Relaxed surfaces of WAg2Se4 (I-42m)

Miller indices refer to the conventional cell with roughly a = 6.1 Å, c = 10.5 Å. A slab's termination, or an adsorbate's site, needn't be the most stable one. Unless it was free, the lattice is the bulk crystal's, which may come from another functional.

A (001) slab (6 Ag, 12 Se and 3 W atoms), relaxed in r2SCAN+rVV10:
21
Lattice="5.9914 0 0 0 5.9914 0 0 0 28.0961" pbc="T T F"
Se 4.68 1.311 7.355
Se 1.311 4.68 7.355
W 0 0 8.832
Ag 2.996 0 8.852
Ag 0 2.996 8.852
Se 1.301 1.301 10.334
Se 4.69 4.69 10.334
Se 4.302 1.69 12.558
Se 1.69 4.302 12.558
Ag 2.996 0 14.048
Ag 0 2.996 14.048
W 2.996 2.996 14.048
Se 1.69 1.69 15.538
Se 4.302 4.302 15.538
Se 4.69 1.301 17.762
Se 1.301 4.69 17.762
Ag 2.996 0 19.244
Ag 0 2.996 19.244
W 0 0 19.264
Se 1.311 1.311 20.742
Se 4.68 4.68 20.742
